Relaxed structures from a DFT study of these cases:
- Al on Zn's site near the interface of amorphous HfO2 on amorphous InGaZn4O7
- Al on Zn's site with added H near the interface of amorphous HfO2 on amorphous InGaZn4O7

They can include metastable forms and reference structures, such as a clean host or a free molecule. Learned potentials proposed many of the starting structures, and made any amorphous part.

A periodic cell (AlGa11Hf40In11O157Zn43, charge +1), relaxed in r2SCAN:
263
Lattice="11 0 0 0 11 0 0 0 26.5684" pbc="T T T"
O 4.425 8.622 0.11
O 10.967 7.116 0.578
O 2.972 6.486 0.655
In 1.499 2.514 0.86
O 6.834 8.99 0.869
O 9.753 9.503 0.901
Zn 7.362 7.113 1.106
Zn 0.193 10.79 1.064
O 6.208 5.545 1.309
Zn 5.9 1.807 1.437
Zn 2.877 8.389 1.376
O 1.331 4.482 1.492
O 1.884 9.971 1.544
O 5.172 10.987 1.542
In 8.029 10.547 1.556
Zn 4.434 5.973 1.911
O 10.877 1.587 2.037
Zn 3.343 0.06 2.218
Zn 10.182 7.934 2.197
O 7.806 1.463 2.307
Zn 5.613 9.175 2.432
O 2.635 1.868 2.521
O 5.393 3.271 2.588
O 8.907 4.13 2.703
Zn 6.937 4.373 2.7
Ga 9.313 2.366 2.776
O 8.436 7.255 2.797
O 4.341 7.823 2.763
Zn 1.498 5.184 3.239
O 3.473 5.472 3.629
O 7.08 9.967 3.572
Zn 0.991 1.867 3.739
O 0.116 6.462 3.723
In 3.748 3.231 3.765
O 10.289 9.127 3.965
In 9.051 5.704 4.143
O 3.98 10.553 4.089
Zn 5.791 0.193 4.396
Ga 3.773 7.168 4.42
Zn 8.22 8.669 4.423
O 9.965 1.87 4.521
O 1.744 3.555 4.496
O 2.233 8.307 4.489
O 7.085 4.898 4.641
Zn 10.137 10.923 4.706
Ga 0.454 7.915 4.803
O 5.053 2.042 5.027
O 1.235 0.259 5.073
Ga 2.687 9.988 5.186
Zn 6.373 3.361 5.462
O 8.321 7.214 5.693
O 5.059 7.385 5.697
O 10.009 4.933 5.912
Zn 0.999 4.69 5.963
Zn 9.54 3.03 6.116
Zn 6.53 6.136 6.117
O 8.882 10.412 6.105
O 5.964 10.791 6.412
O 2.161 6.154 6.527
Ga 1.175 1.297 6.635
O 7.732 2.405 6.737
O 0.279 8 6.65
Zn 4.67 1.305 6.755
Zn 5.356 8.932 6.81
Ga 7.649 0.486 6.939
O 0.451 2.937 6.94
O 5.287 4.497 6.86
O 3.076 9.235 6.906
O 2.861 0.947 7.305
Zn 10.146 9.554 7.348
Zn 3.661 5.309 7.441
In 9.446 6.551 7.357
Al 2.019 7.725 7.557
O 0.152 0.216 7.73
O 7.575 5.536 7.956
In 6.519 3.67 8.415
O 6.238 8.312 8.421
O 5.178 2.016 8.505
Ga 2.613 10.413 8.493
Zn 0.614 3.874 8.713
O 10.68 5.573 8.74
O 3.345 6.972 8.71
O 9.36 8.377 8.722
O 7.663 0.26 8.751
O 2.571 4.139 8.904
O 1.478 8.951 8.869
Zn 3.297 2.365 9.228
Ga 0.211 0.936 9.438
Zn 5.714 0.517 9.6
In 6.724 6.483 9.622
O 4.157 10.233 9.599
Zn 4.538 8.303 9.69
O 2.029 0.791 9.781
O 10.625 2.599 9.803
In 7.672 9.352 9.834
O 5.283 4.955 10.006
In 10.89 8.929 10.297
Zn 8.216 1.381 10.437
O 7.317 3.155 10.399
In 3.219 5.578 10.395
O 10.085 10.876 10.365
Ga 10.275 5.911 10.479
O 8.43 6.107 10.868
O 6.212 8.05 10.932
O 6.877 0.022 11.096
O 4.032 2.141 11.054
O 0.53 7.112 11.063
Zn 5.527 3.411 11.358
In 3.324 0.028 11.543
O 3.728 7.334 11.54
O 8.967 8.871 11.496
Zn 8.412 4.268 11.636
O 10.443 4.552 11.725
Zn 10.736 2.624 11.77
O 1.546 9.894 11.916
O 2.388 4.728 12.144
Zn 2.028 8.046 12.125
Zn 9.436 10.641 12.245
O 9.058 1.606 12.289
Zn 2.717 2.722 12.406
Zn 8.27 7.397 12.534
Ga 5.163 8.005 12.593
O 4.732 9.808 12.599
O 1.007 1.869 12.962
Zn 6.403 10.812 12.959
Zn 0.578 5.481 13.067
O 5.132 4.016 13.182
O 6.52 6.999 13.404
O 3.696 0.972 13.463
O 8.183 4.108 13.551
O 1.45 7.151 13.721
Zn 1.046 10.884 13.696
O 6.546 1.626 13.815
Zn 3.48 5.001 13.785
Ga 8.277 2.283 13.887
O 9.556 6.674 13.854
O 10.211 9.977 13.876
Zn 6.486 5.077 13.98
Zn 10.757 8.123 14.305
O 7.179 9.569 14.261
O 2.918 3.182 14.418
O 10.938 4.3 14.622
O 4.503 8.148 14.612
Zn 4.07 10.277 14.582
Hf 4.799 2.223 14.697
O 2.198 9.729 14.877
Hf 1.089 2.689 15.002
O 9.352 1.542 15.183
Hf 9.281 5.27 15.333
Hf 2.577 7.717 15.409
Hf 8.752 10.307 15.375
O 3.064 5.752 15.499
Hf 6.514 7.836 15.514
O 0.98 0.84 15.584
O 7.266 5.891 15.604
O 4.755 0.676 16.016
O 5.071 3.771 16.043
O 0.639 7.914 16.12
O 8.465 8.335 16.113
O 8.201 3.754 16.213
O 7.539 0.465 16.519
O 10.26 9.98 16.622
O 1.806 3.302 16.813
Hf 1.322 10.275 16.867
O 5.384 6.579 17
O 5.844 9.11 16.96
O 9.817 6.016 17.116
Hf 8.736 2.066 17.224
Hf 3.364 4.617 17.181
O 2.909 8.765 17.173
Hf 6.603 4.712 17.371
Hf 10.117 8.016 17.471
Hf 5.851 0.068 17.658
O 1.951 0.695 18.077
O 10.244 3.504 18.066
Hf 4.476 7.918 18.186
O 10.165 1.017 18.287
O 7.245 2.864 18.322
O 2.986 6.235 18.349
Hf 0.902 2.295 18.522
O 4.898 4.268 18.513
O 0.364 9.364 18.637
O 7.686 5.805 18.731
O 8.76 8.658 18.913
O 7.505 0.291 18.988
O 4.751 9.871 18.965
O 5.092 1.486 19.2
O 2.327 3.805 19.201
Hf 9.57 5.106 19.183
O 0.27 6.813 19.299
Hf 9.36 10.599 19.567
O 5.636 7.41 19.829
Hf 4.193 3.225 20.101
Hf 1.836 5.67 20.101
Hf 7.212 1.986 20.308
Hf 7.664 7.68 20.292
O 8.65 3.632 20.38
Hf 1.078 8.778 20.385
O 0.632 1.996 20.524
O 2.742 7.563 20.642
O 2.4 10.312 20.568
Hf 4.362 10.966 20.554
O 10.946 4.663 20.747
O 8.985 1.117 20.841
O 8.98 6.393 20.935
O 5.905 3.408 21.112
O 10.879 10.341 21.051
O 3.339 1.665 21.187
O 3.569 4.984 21.2
O 8.352 9.512 21.283
O 6.17 0.515 21.423
Hf 10.008 2.738 21.579
Hf 4.696 7.37 21.67
Hf 1.587 0.72 21.847
O 4.719 9.436 21.885
O 10.958 7.974 22.066
O 6.718 7.973 22.158
O 1.405 5.929 22.326
Hf 10.218 5.89 22.471
O 5.746 5.877 22.647
O 7.871 2.533 22.67
Hf 6.609 10.03 22.7
Hf 9.901 9.864 22.856
O 10.844 1.145 22.957
O 1.735 3.24 22.958
Hf 6.549 4.065 22.972
O 1.621 9.721 23.008
Hf 2.954 4.666 23.15
O 10.307 3.937 23.216
O 8.283 5.484 23.439
O 3.575 7.291 23.365
Hf 1.543 7.704 23.466
O 4.631 3.478 23.634
O 8.291 10.88 23.557
O 2.377 0.99 23.787
O 8.851 8.261 23.789
Hf 7.124 7.075 24.097
O 5.732 0.599 24.235
Hf 0.542 2.47 24.499
O 10.972 6.72 24.497
O 6.071 8.895 24.494
Hf 7.772 1.51 24.642
O 10.781 9.68 24.755
Hf 4.071 1.885 24.859
Zn 9.146 4.145 24.91
O 2.468 5.678 24.865
O 7.191 3.575 24.97
Hf 1.847 10.434 25.002
O 9.554 2.094 25.12
O 5.614 6.114 25.258
O 2.154 8.416 25.293
Hf 3.929 7.162 25.456
O 2.402 2.917 25.59
Hf 9.866 8.093 25.652
O 3.672 0.026 25.772
O 10.991 4.109 25.759
O 8.208 6.988 25.914
Hf 5.577 10.196 26.038
O 0.835 0.881 26.067
O 7.287 0.415 26.317
Zn 5.927 4.396 26.26
O 5.107 2.611 26.392
Hf 1.103 5.643 26.413

A periodic cell (AlGa11Hf40In11O157Zn43, net moment 1 μB), relaxed in r2SCAN:
263
Lattice="11 0 0 0 11 0 0 0 26.5684" pbc="T T T"
O 4.426 8.619 0.093
O 2.974 6.478 0.65
O 10.961 7.113 0.571
In 1.499 2.516 0.865
O 6.825 8.992 0.872
O 9.748 9.5 0.893
Zn 7.359 7.119 1.111
Zn 0.177 10.798 1.069
O 6.206 5.549 1.298
Zn 2.889 8.386 1.382
Zn 5.884 1.813 1.455
O 1.323 4.486 1.489
O 1.898 9.983 1.455
O 5.17 10.989 1.527
In 8.026 10.546 1.564
Zn 4.432 5.955 1.921
O 10.868 1.59 2.027
Zn 3.337 0.061 2.21
Zn 10.179 7.929 2.202
O 7.795 1.474 2.287
Zn 5.609 9.181 2.448
O 2.629 1.865 2.521
O 5.361 3.297 2.564
O 8.898 4.138 2.687
Zn 6.925 4.373 2.701
Ga 9.302 2.374 2.772
O 8.427 7.262 2.792
O 4.336 7.82 2.752
Zn 1.484 5.187 3.241
O 3.46 5.476 3.624
O 7.078 9.977 3.568
Zn 0.979 1.871 3.74
O 0.106 6.478 3.702
In 3.74 3.234 3.782
O 10.289 9.134 3.95
In 9.042 5.709 4.14
O 3.979 10.545 4.07
Zn 5.787 0.201 4.404
Ga 3.762 7.17 4.42
Zn 8.219 8.687 4.44
O 9.956 1.876 4.51
O 1.727 3.563 4.485
O 2.228 8.319 4.467
O 7.075 4.902 4.63
Zn 10.134 10.929 4.701
Ga 0.452 7.923 4.796
O 5.056 2.045 5.019
O 1.23 0.26 5.062
Ga 2.689 9.995 5.186
Zn 6.38 3.362 5.476
O 8.317 7.216 5.687
O 5.064 7.392 5.677
O 10.011 4.94 5.904
Zn 1 4.696 5.964
Zn 9.542 3.035 6.117
Zn 6.526 6.137 6.118
O 8.872 10.394 6.087
O 5.958 10.793 6.412
O 2.17 6.163 6.513
Ga 1.174 1.298 6.629
O 0.283 8.004 6.644
O 7.736 2.401 6.734
Zn 4.672 1.319 6.758
Zn 5.352 8.93 6.805
Ga 7.65 0.483 6.929
O 0.452 2.942 6.938
O 5.29 4.5 6.862
O 3.079 9.226 6.899
O 2.861 0.925 7.281
Zn 10.146 9.555 7.336
Zn 3.657 5.303 7.442
In 9.445 6.552 7.354
Al 2.022 7.726 7.551
O 0.137 0.225 7.721
O 7.582 5.538 7.952
In 6.535 3.662 8.414
O 6.235 8.31 8.419
O 5.169 2.017 8.514
Ga 2.622 10.412 8.488
O 7.667 0.259 8.745
Zn 0.612 3.878 8.71
O 10.69 5.583 8.744
O 3.339 6.973 8.71
O 9.363 8.384 8.718
O 2.569 4.144 8.906
O 1.481 8.955 8.866
Zn 3.299 2.373 9.236
Ga 0.214 0.942 9.429
Zn 5.723 0.507 9.583
In 6.722 6.477 9.619
O 4.16 10.231 9.604
Zn 4.54 8.3 9.673
O 2.034 0.798 9.77
O 10.623 2.603 9.806
In 7.67 9.35 9.826
O 5.279 4.955 10.023
In 10.882 8.927 10.279
Zn 8.22 1.386 10.429
O 7.319 3.156 10.417
In 3.218 5.58 10.398
O 10.097 10.881 10.37
Ga 10.277 5.913 10.481
O 8.432 6.113 10.876
O 6.209 8.051 10.932
O 6.883 0.026 11.095
O 4.02 2.151 11.071
O 0.523 7.122 11.079
Zn 5.525 3.413 11.359
In 3.335 0.039 11.541
O 8.965 8.877 11.498
Zn 8.414 4.272 11.639
O 3.722 7.337 11.553
O 10.445 4.558 11.735
Zn 10.735 2.627 11.766
O 1.56 9.915 11.935
Zn 2.024 8.061 12.121
O 2.384 4.741 12.163
Zn 9.437 10.643 12.24
O 9.061 1.608 12.296
Zn 2.707 2.736 12.411
Zn 8.267 7.4 12.526
Ga 5.164 8.013 12.579
O 4.736 9.816 12.613
O 1.001 1.884 12.977
Zn 6.412 10.816 12.953
Zn 0.593 5.489 13.062
O 5.137 4.015 13.199
O 6.515 7.011 13.411
O 3.697 0.979 13.479
O 8.192 4.117 13.565
O 1.447 7.169 13.729
Zn 1.051 10.894 13.697
O 6.55 1.627 13.828
Zn 3.488 5.009 13.793
Ga 8.279 2.288 13.884
O 9.543 6.689 13.867
O 10.21 9.99 13.882
Zn 6.492 5.088 13.975
Zn 10.754 8.134 14.3
O 7.172 9.578 14.274
O 2.919 3.191 14.431
O 10.945 4.319 14.636
O 4.499 8.159 14.632
Zn 4.074 10.283 14.584
Hf 4.8 2.228 14.699
O 2.199 9.746 14.896
Hf 1.089 2.7 15.005
O 9.348 1.556 15.193
Hf 9.281 5.279 15.332
Hf 2.574 7.728 15.41
Hf 8.748 10.32 15.374
O 3.063 5.763 15.508
Hf 6.51 7.844 15.513
O 0.973 0.854 15.598
O 7.263 5.899 15.609
O 4.757 0.686 16.03
O 5.069 3.776 16.057
O 0.634 7.933 16.126
O 8.461 8.348 16.119
O 8.201 3.768 16.23
O 7.538 0.473 16.527
O 10.251 9.995 16.628
O 1.808 3.308 16.823
Hf 1.314 10.282 16.868
O 5.384 6.58 17.009
O 5.843 9.114 16.967
O 9.815 6.026 17.122
Hf 8.736 2.074 17.229
Hf 3.367 4.62 17.183
O 2.899 8.764 17.187
Hf 6.601 4.72 17.375
Hf 10.106 8.028 17.465
Hf 5.85 0.072 17.663
O 1.952 0.695 18.085
O 10.248 3.511 18.069
Hf 4.472 7.922 18.188
O 10.165 1.027 18.293
O 7.243 2.868 18.33
O 2.988 6.235 18.359
Hf 0.905 2.297 18.524
O 4.898 4.274 18.523
O 0.347 9.376 18.643
O 7.685 5.812 18.742
O 8.753 8.661 18.914
O 7.506 0.294 18.994
O 4.748 9.873 18.97
O 5.088 1.488 19.204
O 2.329 3.803 19.21
Hf 9.572 5.11 19.186
O 0.28 6.826 19.313
Hf 9.363 10.6 19.569
O 5.633 7.414 19.83
Hf 4.194 3.224 20.105
Hf 1.84 5.67 20.106
Hf 7.216 1.989 20.314
Hf 7.663 7.678 20.291
O 8.654 3.636 20.38
Hf 1.074 8.773 20.382
O 0.638 1.995 20.526
O 2.744 7.566 20.648
O 2.4 10.309 20.575
Hf 4.361 10.965 20.559
O 10.95 4.665 20.743
O 8.99 1.121 20.842
O 8.985 6.398 20.938
O 5.905 3.409 21.114
O 10.882 10.341 21.055
O 3.341 1.663 21.198
O 3.571 4.985 21.205
O 8.355 9.514 21.282
O 6.171 0.516 21.422
Hf 10.014 2.741 21.578
Hf 4.696 7.372 21.671
Hf 1.588 0.717 21.856
O 4.721 9.437 21.889
O 10.963 7.978 22.065
O 6.72 7.976 22.155
O 1.406 5.928 22.326
Hf 10.219 5.895 22.478
O 5.752 5.878 22.636
O 7.869 2.536 22.664
Hf 6.615 10.032 22.7
Hf 9.905 9.865 22.86
O 10.842 1.147 22.954
O 1.734 3.234 22.956
Hf 6.55 4.068 22.975
O 1.624 9.723 23.022
O 10.308 3.941 23.212
Hf 2.951 4.661 23.151
O 8.284 5.486 23.44
O 3.578 7.29 23.367
Hf 1.547 7.705 23.467
O 4.632 3.479 23.632
O 8.296 10.886 23.551
O 2.366 0.988 23.799
O 8.854 8.262 23.784
Hf 7.125 7.078 24.097
O 5.738 0.601 24.226
Hf 0.545 2.462 24.503
O 10.968 6.722 24.488
O 6.085 8.9 24.49
Hf 7.77 1.508 24.645
O 10.779 9.683 24.759
Hf 4.073 1.883 24.857
Zn 9.15 4.143 24.909
O 2.463 5.674 24.86
O 7.195 3.576 24.968
Hf 1.85 10.429 25.027
O 9.554 2.096 25.114
O 5.614 6.108 25.244
O 2.148 8.403 25.294
Hf 3.927 7.151 25.46
O 2.408 2.917 25.592
Hf 9.863 8.097 25.656
O 3.681 0.026 25.762
O 10.994 4.109 25.751
O 8.202 6.996 25.911
Hf 5.584 10.194 26.041
O 0.829 0.889 26.062
O 7.305 0.396 26.303
Zn 5.933 4.393 26.266
O 5.121 2.6 26.381
Hf 1.102 5.643 26.415

A periodic cell (AlGa11Hf40In11O157Zn43, charge +1), relaxed in r2SCAN:
263
Lattice="11 0 0 0 11 0 0 0 26.5684" pbc="T T T"
O 4.413 8.605 0.114
O 2.949 6.493 0.635
O 10.955 7.112 0.557
O 9.725 9.502 0.849
In 1.495 2.487 0.854
O 6.816 8.989 0.862
Zn 7.348 7.106 1.1
Zn 0.171 10.778 1.071
O 6.178 5.544 1.302
Zn 2.818 8.391 1.294
Zn 5.882 1.776 1.425
O 1.333 4.463 1.451
O 1.838 9.944 1.608
In 8.02 10.532 1.572
O 5.123 10.968 1.561
Zn 4.407 5.981 1.876
O 10.847 1.586 2.028
Zn 10.147 7.927 2.173
Zn 3.307 0.01 2.294
O 7.787 1.446 2.329
Zn 5.604 9.168 2.427
O 2.615 1.834 2.515
O 5.37 3.242 2.571
O 8.867 4.13 2.718
Zn 6.902 4.358 2.687
Ga 9.288 2.369 2.787
O 8.406 7.256 2.776
O 4.31 7.838 2.775
Zn 1.441 5.183 3.189
O 3.439 5.476 3.573
O 7.044 9.958 3.573
Zn 0.963 1.85 3.722
In 3.717 3.228 3.732
O 0.11 6.5 3.667
O 10.249 9.171 3.854
In 8.966 5.744 4.139
O 3.954 10.513 4.151
Zn 5.764 0.213 4.364
O 1.71 3.563 4.43
Ga 3.692 7.162 4.357
O 9.944 1.882 4.531
O 6.994 4.893 4.625
Zn 8.23 8.763 4.553
Zn 10.116 10.921 4.727
Ga 0.387 7.971 4.756
O 2.225 8.311 4.801
O 5.005 2.038 5.021
O 1.158 0.244 5.051
Zn 6.393 3.297 5.429
Ga 2.71 10.102 5.377
O 8.071 7.203 5.698
Zn 0.949 4.74 5.884
O 9.967 4.961 5.86
O 4.708 7.313 5.952
Zn 9.558 3.056 6.111
O 8.848 10.302 6.065
Zn 6.442 6.069 6.167
O 6.003 10.838 6.38
O 2.374 5.947 6.453
O 10.882 7.92 6.481
Ga 1.099 1.333 6.598
O 7.751 2.4 6.735
Zn 4.652 1.303 6.766
Zn 5.537 9.013 6.83
Ga 7.724 0.467 6.921
O 0.542 3.041 6.91
O 5.318 4.386 6.86
O 2.804 0.697 7.028
O 3.31 9.221 7.038
Al 3.155 7.417 7.085
In 9.392 6.626 7.32
Zn 3.59 4.782 7.447
Zn 10.357 9.556 7.418
O 10.792 0.517 7.596
O 7.533 5.524 7.961
In 6.583 3.616 8.424
O 6.297 8.341 8.441
O 5.1 2.019 8.515
Ga 2.633 10.405 8.505
O 7.621 0.284 8.732
Zn 0.538 3.886 8.715
O 10.55 5.527 8.713
O 3.61 6.971 8.73
O 1.113 9.436 8.734
O 9.338 8.402 8.767
O 2.538 4.146 8.972
Ga 0.194 0.922 9.362
Zn 3.308 2.412 9.365
Zn 5.744 0.542 9.611
O 2.041 0.921 9.643
In 6.733 6.476 9.637
O 4.142 10.27 9.655
O 10.617 2.591 9.814
Zn 4.628 8.376 9.752
In 7.72 9.377 9.844
O 5.312 4.92 10.046
In 10.86 8.971 10.316
Zn 8.314 1.367 10.42
O 7.355 3.126 10.399
In 3.282 5.626 10.403
Ga 10.287 5.947 10.45
O 10.03 10.957 10.374
O 8.44 6.118 10.889
O 0.585 7.142 10.983
O 6.253 8.055 10.955
O 6.913 0.04 11.099
O 4.075 2.132 11.132
Zn 5.588 3.41 11.397
O 3.742 7.386 11.548
O 8.999 8.904 11.545
In 3.357 0.054 11.586
Zn 8.461 4.269 11.629
O 10.485 4.585 11.707
Zn 10.761 2.636 11.757
O 1.572 9.947 11.906
O 2.434 4.76 12.139
Zn 2.023 8.082 12.111
O 9.08 1.64 12.327
Zn 9.456 10.683 12.28
Zn 2.729 2.76 12.432
Zn 8.28 7.407 12.535
Ga 5.179 8.03 12.62
O 4.774 9.836 12.616
O 1.026 1.893 12.967
Zn 6.45 10.83 12.964
Zn 0.599 5.494 13.06
O 5.155 4.023 13.206
O 6.533 7.017 13.421
O 3.689 0.973 13.516
O 8.201 4.128 13.548
O 1.452 7.175 13.701
Zn 1.069 10.911 13.709
O 6.558 1.643 13.833
Zn 3.508 5.021 13.794
Ga 8.29 2.306 13.91
O 9.563 6.687 13.86
O 10.239 10.001 13.9
Zn 6.509 5.096 13.984
Zn 10.757 8.138 14.31
O 7.201 9.585 14.279
O 2.93 3.207 14.429
O 10.953 4.317 14.618
O 4.514 8.167 14.615
Zn 4.093 10.284 14.61
Hf 4.809 2.235 14.714
O 2.206 9.743 14.88
Hf 1.098 2.705 15.007
O 9.365 1.558 15.206
Hf 9.29 5.279 15.328
Hf 2.577 7.732 15.399
Hf 8.773 10.319 15.396
O 3.071 5.771 15.5
Hf 6.536 7.85 15.525
O 0.99 0.857 15.598
O 7.277 5.904 15.614
O 4.768 0.69 16.038
O 5.072 3.784 16.058
O 0.645 7.908 16.116
O 8.48 8.345 16.127
O 8.198 3.761 16.209
O 7.554 0.47 16.539
O 10.278 9.982 16.646
O 1.81 3.319 16.818
Hf 1.336 10.284 16.874
O 5.388 6.587 17.002
O 5.854 9.118 16.969
O 9.815 6.016 17.114
Hf 8.742 2.083 17.233
Hf 3.367 4.634 17.183
O 2.919 8.774 17.162
Hf 6.605 4.724 17.375
Hf 10.14 8.009 17.486
Hf 5.858 0.075 17.67
O 1.958 0.706 18.085
O 10.243 3.511 18.069
Hf 4.477 7.926 18.183
O 10.166 1.023 18.297
O 7.245 2.876 18.329
O 2.983 6.249 18.354
Hf 0.904 2.304 18.521
O 4.897 4.287 18.52
O 0.406 9.344 18.638
O 7.687 5.822 18.736
O 8.777 8.663 18.923
O 7.498 0.297 19.007
O 4.745 9.88 18.968
O 5.095 1.498 19.207
O 2.322 3.816 19.203
Hf 9.572 5.119 19.184
O 0.242 6.787 19.278
Hf 9.351 10.61 19.571
O 5.63 7.417 19.829
Hf 4.191 3.236 20.099
Hf 1.823 5.676 20.099
Hf 7.207 1.997 20.32
Hf 7.66 7.685 20.289
O 8.645 3.638 20.388
Hf 1.088 8.802 20.404
O 0.627 2.006 20.521
O 2.73 7.566 20.647
O 2.398 10.333 20.567
Hf 4.36 10.978 20.556
O 10.939 4.666 20.752
O 8.978 1.123 20.853
O 8.969 6.398 20.943
O 10.871 10.353 21.048
O 5.897 3.42 21.115
O 3.336 1.679 21.187
O 3.556 4.987 21.204
O 8.34 9.52 21.286
O 6.162 0.523 21.434
Hf 10.005 2.745 21.576
Hf 4.687 7.372 21.668
Hf 1.582 0.74 21.846
O 4.711 9.44 21.88
O 10.948 7.978 22.061
O 6.708 7.977 22.156
O 1.394 5.928 22.325
Hf 10.204 5.892 22.477
O 5.734 5.88 22.645
O 7.846 2.53 22.679
Hf 6.591 10.031 22.706
Hf 9.88 9.869 22.845
O 1.704 3.222 22.941
O 10.833 1.139 22.959
Hf 6.532 4.066 22.979
O 1.63 9.714 22.986
Hf 2.927 4.646 23.141
O 10.287 3.936 23.217
O 8.265 5.478 23.442
O 3.564 7.307 23.36
Hf 1.528 7.704 23.463
O 4.61 3.472 23.633
O 8.274 10.874 23.574
O 2.377 0.986 23.777
O 8.835 8.258 23.781
Hf 7.111 7.074 24.091
O 5.715 0.59 24.239
Hf 0.514 2.466 24.5
O 10.958 6.713 24.487
O 6.043 8.887 24.498
Hf 7.75 1.506 24.652
O 10.782 9.664 24.727
Hf 4.056 1.875 24.856
Zn 9.121 4.145 24.91
O 2.461 5.677 24.85
O 7.172 3.569 24.979
Hf 1.833 10.431 24.977
O 9.535 2.084 25.124
O 5.602 6.1 25.25
O 2.143 8.418 25.294
Hf 3.926 7.158 25.434
O 2.376 2.911 25.575
Hf 9.847 8.096 25.646
O 10.961 4.109 25.744
O 3.65 0.014 25.771
O 8.191 6.987 25.907
Hf 5.556 10.19 26.047
O 0.822 0.864 26.063
O 7.247 0.431 26.343
Zn 5.902 4.385 26.263
O 5.08 2.603 26.391
Hf 1.083 5.636 26.387
